Relaxed structures: KTaO3/PbHf0.5Ge0.5O3 on PrScO3(001)

Each layer is strained to the substrate's lattice, and an alloy is one ordered cell. In a superlattice, the layers' middles were held while the interfaces relaxed.

Bulk PbHf0.5Ge0.5O3, strained in its (001) plane, started from a⁻a⁻c⁻ tilts (PbHf0.5Ge0.5O3), relaxed in r2SCAN:
{"group": "P-1", "cell": {"a": 5.618, "b": 5.618, "c": 5.63, "alpha": 91.72, "beta": 119.01, "gamma": 118.94}, "sites": [["Ge", "1g", 0, 0.5, 0.5], ["Hf", "1a", 0, 0, 0], ["O", "2i", 0.0005, 0.7574, 0.2772], ["O", "2i", 0.0288, 0.7381, 0.767], ["O", "2i", 0.4802, 0.7235, 0.7227], ["Pb", "2i", 0.4939, 0.2495, 0.7433]]}

A superlattice of the two layers (7 Ge, 6 Hf, 11 K, 72 O, 13 Pb and 11 Ta atoms), relaxed in r2SCAN:
120
Lattice="5.708 0 0 0 5.708 0 -0.0803 0 47.3177" pbc="T T T"
O 4.325 1.431 0.023
O 4.33 4.283 0.023
Ta 5.633 0.004 0.051
Ge 2.751 2.847 0.076
O 2.848 2.852 1.932
O 0.023 0 1.995
K 0.018 2.856 1.97
K 2.858 5.705 1.968
Ta 2.941 2.853 3.93
Ta 0.09 0 3.985
O 1.407 1.421 3.97
O 4.263 1.431 3.955
O 1.408 4.288 3.969
O 4.263 4.275 3.954
O 2.854 2.854 5.939
K 2.879 0 5.955
O 5.697 0 5.961
K 0.02 2.854 5.955
Ta 0 0 7.948
O 1.427 1.427 7.948
O 4.281 1.427 7.948
Ta 2.854 2.854 7.948
O 1.427 4.281 7.948
O 4.281 4.281 7.948
O 0 0 9.935
K 2.854 0 9.935
K 0 2.854 9.935
O 2.854 2.854 9.935
Ta 0 0 11.922
O 1.427 1.427 11.923
O 4.281 1.427 11.922
Ta 2.854 2.854 11.922
O 1.427 4.281 11.923
O 4.281 4.281 11.922
O 0 0 13.909
K 2.854 0 13.909
K 0 2.854 13.909
O 2.854 2.854 13.909
Ta 5.624 0.001 15.885
O 1.45 1.431 15.891
O 4.303 1.422 15.893
Ta 2.77 2.856 15.903
O 1.449 4.276 15.893
O 4.304 4.285 15.893
O 0.006 -0.001 17.864
K 2.854 0.004 17.874
K -0.003 2.855 17.874
O 2.853 2.853 17.887
Ta 0.08 0.002 19.841
O 4.26 1.426 19.849
O 4.261 4.279 19.849
O 1.418 1.418 19.869
Ta 2.934 2.859 19.888
O 1.418 4.285 19.867
O 5.656 -0.001 21.783
O 2.876 2.846 21.86
K 0.027 2.853 21.876
Pb 2.889 0.022 22.043
O 1.544 1.438 23.775
O 4.211 1.461 23.829
Ge 2.834 2.859 23.788
O 4.22 4.229 23.837
O 1.546 4.267 23.775
Hf -0.001 5.702 23.835
O 2.87 2.836 25.679
Pb 2.73 0.038 25.764
Pb 5.474 2.863 25.797
O 0.118 0.001 25.879
Ge -0.044 0.004 27.739
O 4.364 1.402 27.653
Hf 2.791 2.866 27.738
O 4.365 4.304 27.651
O 1.388 1.351 27.823
O 1.377 4.35 27.822
O 5.595 5.704 29.601
Pb 2.703 0.023 29.713
Pb 5.59 2.868 29.676
O 3.016 2.847 29.786
O 1.454 1.483 31.517
O 1.457 4.228 31.517
Hf -0.031 0 31.65
Ge 2.823 2.854 31.65
O 4.189 1.48 31.783
O 4.192 4.225 31.783
O 2.652 2.854 33.515
Pb 2.851 0.001 33.603
Pb 5.637 2.855 33.614
O 0.128 0 33.701
O 4.295 1.371 35.434
O 4.299 4.334 35.434
Ge -0.043 0 35.567
Hf 2.811 2.854 35.567
O 1.323 1.374 35.7
O 1.326 4.337 35.7
O 5.493 0 37.432
Pb 2.771 -0.001 37.531
Pb -0.015 2.853 37.52
O 2.97 2.854 37.618
O 1.47 1.469 39.405
O 1.469 4.241 39.409
Hf 5.628 0.001 39.496
Ge 2.806 2.852 39.495
O 4.204 1.501 39.59
O 4.199 4.216 39.589
O 2.784 2.862 41.393
Pb 5.449 2.85 41.491
Pb 2.656 5.681 41.483
O 0.086 0.003 41.561
Ge 5.628 0 43.44
O 4.334 1.403 43.403
O 4.323 4.32 43.401
O 1.354 1.338 43.5
Hf 2.733 2.843 43.453
O 1.349 4.358 43.498
Pb 5.456 2.856 45.441
O -0.031 5.707 45.355
O 2.91 2.859 45.538
Pb 2.582 5.688 45.46
O 1.407 1.432 47.281
O 1.408 4.269 47.278
